Relaxed surfaces of Ti2Mo3N6 (P63/mcm)

Miller indices refer to the conventional cell with roughly a = 5.0 Å, c = 10.4 Å. A slab's termination, or an adsorbate's site, needn't be the most stable one. Unless it was free, the lattice is the bulk crystal's, which may come from another functional.

A (0001) slab (6 Mo, 12 N and 4 Ti atoms, net moment 2.2 μB), relaxed in r2SCAN:
22
Lattice="5.0144 0 0 -2.5072 4.3426 0 0 0 24.9662" pbc="T T F"
Ti 0 2.895 7.638
N 0.825 1.487 8.644
N -1.632 2.884 8.644
N 0.807 4.313 8.644
Mo 1.64 0.02 9.925
Mo 4.177 1.411 9.925
Mo 1.704 2.912 9.925
N 0.853 1.49 11.221
N -1.643 2.859 11.221
N 0.79 4.336 11.221
Ti 2.507 1.448 12.504
Ti 0 2.895 12.462
N 1.717 0.007 13.745
N 4.15 1.484 13.745
N 1.654 2.852 13.745
Mo 0.803 1.43 15.042
Mo -1.67 2.932 15.042
Mo 0.867 4.323 15.042
N 1.701 0.029 16.322
N 4.139 1.458 16.322
N 1.682 2.855 16.322
Ti 2.507 1.448 17.329

A (0001) slab with Mo3N4 beyond the crystal's formula (18 Mo, 34 N and 10 Ti atoms, net moment 1.4 μB), relaxed in r2SCAN:
62
Lattice="5.0144 0 0 0 8.6852 0 0 0 30.0993" pbc="T T F"
Ti 0.004 5.801 7.709
N 4.206 4.362 8.651
N 1.614 5.812 8.678
N 4.187 7.217 8.666
N 1.686 0.033 8.793
N 1.67 2.871 8.789
Mo 0.887 1.444 9.931
Mo 3.319 2.957 9.903
Mo 3.337 8.669 9.935
Mo 0.857 4.316 9.966
Mo 3.305 5.784 9.951
Mo 0.823 7.299 9.98
N 4.169 1.487 11.156
N 4.2 4.346 11.248
N 1.712 0.005 11.293
N 1.677 2.862 11.29
N 1.633 5.825 11.252
N 4.151 7.204 11.252
Ti 2.53 1.441 12.434
Ti 5.002 2.866 12.435
Ti 0.006 5.781 12.477
Ti 2.527 7.226 12.489
N 0.871 1.489 13.754
N 3.378 2.839 13.757
N 0.777 4.327 13.755
N 3.364 5.821 13.758
N 0.862 7.183 13.757
N 3.299 8.679 13.755
Mo 4.206 1.408 15.05
Mo 1.691 2.917 15.05
Mo 4.142 4.33 15.05
Mo 1.687 5.741 15.05
Mo 4.2 7.262 15.05
Mo 1.637 8.679 15.05
N 0.871 1.489 16.345
N 3.378 2.839 16.342
N 0.777 4.327 16.345
N 3.364 5.821 16.341
N 0.862 7.183 16.343
N 3.299 8.679 16.344
Ti 0.006 5.781 17.622
Ti 2.527 7.226 17.611
Ti 2.53 1.441 17.666
Ti 5.002 2.866 17.665
N 1.712 0.005 18.806
N 1.677 2.862 18.81
N 1.633 5.825 18.848
N 4.151 7.204 18.847
N 4.169 1.487 18.943
N 4.2 4.346 18.851
Mo 0.857 4.316 20.133
Mo 3.305 5.784 20.148
Mo 0.823 7.299 20.119
Mo 0.887 1.444 20.169
Mo 3.319 2.957 20.196
Mo 3.337 8.669 20.164
N 1.686 0.033 21.306
N 1.67 2.871 21.31
N 4.206 4.362 21.448
N 1.614 5.812 21.421
N 4.187 7.217 21.433
Ti 0.004 5.801 22.39

A (0001) slab with Mo3N6 beyond the crystal's formula (18 Mo, 36 N and 10 Ti atoms), relaxed in r2SCAN:
64
Lattice="5.0144 0 0 0 8.6852 0 0 0 30.0993" pbc="T T F"
Ti 0.028 5.788 7.73
N 4.235 4.392 8.641
N 4.213 7.173 8.639
N 1.628 5.798 8.67
N 4.167 1.456 8.769
N 1.67 2.896 8.776
N 1.682 8.673 8.769
Mo 3.353 0.023 9.895
Mo 0.836 1.429 9.937
Mo 3.326 2.893 9.896
Mo 0.876 4.306 9.975
Mo 3.309 5.773 9.956
Mo 0.843 7.291 9.972
N 4.201 4.34 11.233
N 4.148 7.216 11.233
N 1.722 0.01 11.267
N 4.159 1.482 11.257
N 1.67 2.855 11.271
N 1.644 5.824 11.262
Ti 2.484 1.454 12.459
Ti 4.985 2.891 12.461
Ti 0.008 5.786 12.461
Ti 2.527 7.24 12.48
N 3.285 0.003 13.757
N 0.857 1.5 13.757
N 3.364 2.85 13.753
N 0.772 4.344 13.75
N 3.367 5.837 13.751
N 0.86 7.195 13.753
Mo 1.626 0.004 15.05
Mo 4.194 1.417 15.05
Mo 1.684 2.935 15.05
Mo 4.131 4.347 15.05
Mo 1.685 5.757 15.05
Mo 4.194 7.274 15.05
N 3.285 0.003 16.342
N 0.857 1.5 16.343
N 3.364 2.85 16.346
N 0.772 4.344 16.349
N 3.367 5.837 16.348
N 0.86 7.195 16.346
Ti 2.484 1.454 17.64
Ti 4.985 2.891 17.638
Ti 0.008 5.786 17.638
Ti 2.527 7.24 17.62
N 1.722 0.01 18.833
N 4.159 1.482 18.843
N 1.67 2.855 18.828
N 1.644 5.824 18.837
N 4.201 4.34 18.866
N 4.148 7.216 18.866
Mo 0.876 4.306 20.124
Mo 3.309 5.773 20.143
Mo 0.843 7.291 20.128
Mo 3.353 0.023 20.205
Mo 0.836 1.429 20.163
Mo 3.326 2.893 20.204
N 4.167 1.456 21.331
N 1.67 2.896 21.323
N 1.682 8.673 21.33
N 1.628 5.798 21.43
N 4.235 4.392 21.458
N 4.213 7.173 21.46
Ti 0.028 5.788 22.369
